Relaxed crystal structures

AlCrVO7 (P1), relaxed in r2SCAN:
{"group": "P1", "cell": {"a": 5.242, "b": 5.251, "c": 4.679, "alpha": 98.85, "beta": 100.13, "gamma": 95.17}, "sites": [["Al", "1a", 0.69, 0.31, 0], ["V", "1a", 0.2623, 0.1544, 0.4068], ["Cr", "1a", 0.8563, 0.748, 0.5859], ["O", "1a", 0.1506, 0.8441, 0.5081], ["O", "1a", -0.0035, 0.2682, 0.2422], ["O", "1a", 0.7394, 1.0006, 0.735], ["O", "1a", 0.4759, 0.1165, 0.1813], ["O", "1a", 0.8893, 0.54, 0.8099], ["O", "1a", 0.4019, 0.3507, 0.7241], ["O", "1a", 0.662, 0.6166, 0.2768]]}

AlCrVO7 (P21), relaxed in r2SCAN:
{"group": "P2_1", "cell": {"a": 4.954, "b": 7.961, "c": 7.478, "beta": 103.31}, "sites": [["Al", "2a", 0.2247, 0.25, 0.2457], ["V", "2a", 0.7667, 0.4959, 0.3876], ["Cr", "2a", 0.3842, 0.5736, 0.003], ["O", "2a", 0.4103, 0.0752, 0.1385], ["O", "2a", 0.8842, 0.1921, 0.0715], ["O", "2a", 0.2909, 0.383, 0.0335], ["O", "2a", 0.56, 0.3302, 0.3865], ["O", "2a", 0.0497, 0.4339, 0.3188], ["O", "2a", 0.1519, 0.1012, 0.4125], ["O", "2a", 0.5608, 0.6367, 0.2143]]}

AlCrVO7 (P21/c), relaxed in r2SCAN:
{"group": "P2_1/c", "cell": {"a": 6.512, "b": 8.406, "c": 9.264, "beta": 100.24}, "sites": [["Al", "4e", 0.1395, 0.1227, 0.472], ["V", "4e", 0.3537, 0.7562, 0.5323], ["Cr", "4e", 0.1317, 0.0351, 0.816], ["O", "4e", 0.6809, 0.0894, 0.1011], ["O", "4e", 0.4118, 0.1599, 0.4676], ["O", "4e", 0.0693, 0.34, 0.4387], ["O", "4e", 0.2085, 0.3625, 0.1884], ["O", "4e", 0.6411, 0.3232, 0.3121], ["O", "4e", 0.0658, 0.0697, 0.2631], ["O", "4e", 0.8535, 0.4023, -0.0049]]}

Al3CrV2O12 (C2/m), relaxed in r2SCAN:
{"group": "C2/m", "cell": {"a": 11.587, "b": 10.867, "c": 6.318, "beta": 107.45}, "sites": [["Al", "4i", 0.2035, 0, 0.3189], ["Al", "8j", 0.2071, 0.3322, 0.317], ["Cr", "4i", 0.104, 0, 0.7309], ["V", "8j", 0.1001, 0.3342, 0.7367], ["O", "4i", 0.1416, 0, -0.0022], ["O", "8j", 0.1406, 0.3341, 0.0091], ["O", "4i", 0.2582, 0, 0.6524], ["O", "8j", 0.2631, 0.334, 0.648], ["O", "4i", 0.0537, 0, 0.3592], ["O", "8j", 0.0534, 0.3368, 0.3486], ["O", "4i", 0.3642, 0, 0.3024], ["O", "8j", 0.3694, 0.3304, 0.3032]]}

LiAlCrVO7 (C2), relaxed in r2SCAN:
{"group": "C2", "cell": {"a": 6.741, "b": 7.967, "c": 9.447, "beta": 104.46}, "sites": [["Al", "4c", -0.0044, 0.31, 0.2499], ["Li", "4c", 1.0015, 0.6807, 0.2524], ["V", "4c", 0.2129, 0.958, 0.9536], ["Cr", "4c", 0.2125, 0.9608, 0.4539], ["O", "2a", 0, 0.8643, 0], ["O", "2b", 0, 0.8739, 0.5], ["O", "4c", 0.1411, 0.1451, 0.8784], ["O", "4c", 0.2674, 0.8233, 0.8285], ["O", "4c", 0.3927, 0.9847, 0.1154], ["O", "4c", 0.1401, 0.1433, 0.3768], ["O", "4c", 0.2608, 0.8195, 0.3302], ["O", "4c", 0.3944, 0.9794, 0.613]]}

Al2CrV2O11 (P1), relaxed in r2SCAN:
{"group": "P1", "cell": {"a": 5.187, "b": 9.493, "c": 4.783, "alpha": 84.34, "beta": 99.67, "gamma": 77.46}, "sites": [["Al", "1a", 0.576, 0.182, 0.906], ["Al", "1a", -0.0282, 0.6512, 0.2623], ["V", "1a", 0.1989, 0.105, 0.3724], ["V", "1a", 0.9405, 0.8725, 0.6816], ["Cr", "1a", 0.5493, 0.4362, 0.3499], ["O", "1a", 0.7735, 0.5228, 0.246], ["O", "1a", 0.8928, 0.1712, 0.1633], ["O", "1a", 0.2995, 0.5526, 0.4453], ["O", "1a", 0.4289, 0.0849, 0.1637], ["O", "1a", 0.689, 0.316, 0.6278], ["O", "1a", 0.267, 0.2141, 0.6203], ["O", "1a", 0.434, 0.3629, 0.0797], ["O", "1a", 0.2062, 0.9287, 0.5635], ["O", "1a", 0.7306, 0.0141, 0.763], ["O", "1a", 0.0543, 0.733, 0.96], ["O", "1a", 0.7946, 0.7921, 0.4137]]}

Al2CrV2O11 (Cm), relaxed in r2SCAN:
{"group": "Cm", "cell": {"a": 8.353, "b": 5.456, "c": 9.303, "beta": 90.61}, "sites": [["Al", "2a", 0, 0, 0], ["Al", "2a", 0.0115, 0, 0.315], ["Cr", "2a", 0.3678, 0, 0.8308], ["V", "2a", 0.3757, 0, 0.4732], ["V", "2a", 0.6563, 0, 0.1524], ["O", "2a", 0.2213, 0, 0.9422], ["O", "2a", 0.2303, 0, 0.3519], ["O", "2a", 0.2996, 0, 0.6609], ["O", "2a", 0.7767, 0, 0.0114], ["O", "2a", 0.7825, 0, 0.2882], ["O", "4b", 0.037, 0.2256, 0.1512], ["O", "4b", 0.4771, 0.2434, 0.8604], ["O", "4b", 0.4886, 0.2484, 0.4462]]}

AlCrVO7 (P-1), no spin, relaxed in r2SCAN:
{"group": "P-1", "cell": {"a": 5.355, "b": 6.454, "c": 7.53, "alpha": 94.53, "beta": 90.54, "gamma": 101.53}, "sites": [["Al", "2i", 0.8344, 0.3144, 0.3892], ["Cr", "2i", 0.3116, 0.2356, 0.6604], ["V", "2i", 0.2967, 0.1985, 0.1188], ["O", "2i", 0.0998, 0.3741, 0.5779], ["O", "2i", 0.5898, 0.3188, 0.5825], ["O", "2i", 0.2188, 0.9888, 0.5932], ["O", "2i", 0.5755, 0.2974, 0.2344], ["O", "2i", 0.0704, 0.3074, 0.2234], ["O", "2i", 0.3273, 0.2693, 0.8792], ["O", "2i", 0.2284, 0.9468, 0.1284]]}

Co2Al3V5O20 (Cmcm), relaxed in r2SCAN:
{"group": "Cmcm", "cell": {"a": 5.478, "b": 8.086, "c": 28.911}, "sites": [["Al", "4a", 0, 0, 0], ["Co", "8f", 0, -0.0008, 0.0998], ["Al", "8f", 0, -0.0017, 0.1996], ["V", "4c", 0, 0.3553, 0.25], ["V", "8f", 0, 0.3553, 0.051], ["V", "8f", 0, 0.3569, 0.6487], ["O", "8g", 0.2714, 0.4788, 0.25], ["O", "16h", 0.2707, 0.4815, 0.0498], ["O", "16h", 0.2705, 0.4833, 0.6498], ["O", "8f", 0, 0.2334, 0.0055], ["O", "8f", 0, 0.2313, 0.2049], ["O", "8f", 0, 0.2293, 0.404], ["O", "8f", 0, 0.2311, 0.6037], ["O", "8f", 0, 0.2351, 0.8058]]}

Co2Al3V5O20 (Cmcm), relaxed in r2SCANh:
{"group": "Cmcm", "cell": {"a": 5.461, "b": 8.065, "c": 28.856}, "sites": [["Al", "4a", 0, 0, 0], ["Co", "8f", 0, -0.0008, 0.0998], ["Al", "8f", 0, -0.0016, 0.1997], ["V", "4c", 0, 0.3552, 0.25], ["V", "8f", 0, 0.3553, 0.0509], ["V", "8f", 0, 0.3569, 0.6488], ["O", "8g", 0.2711, 0.4785, 0.25], ["O", "16h", 0.2706, 0.4809, 0.0498], ["O", "16h", 0.2704, 0.4827, 0.6499], ["O", "8f", 0, 0.2337, 0.0057], ["O", "8f", 0, 0.2316, 0.205], ["O", "8f", 0, 0.2303, 0.4042], ["O", "8f", 0, 0.2321, 0.6039], ["O", "8f", 0, 0.2352, 0.8059]]}
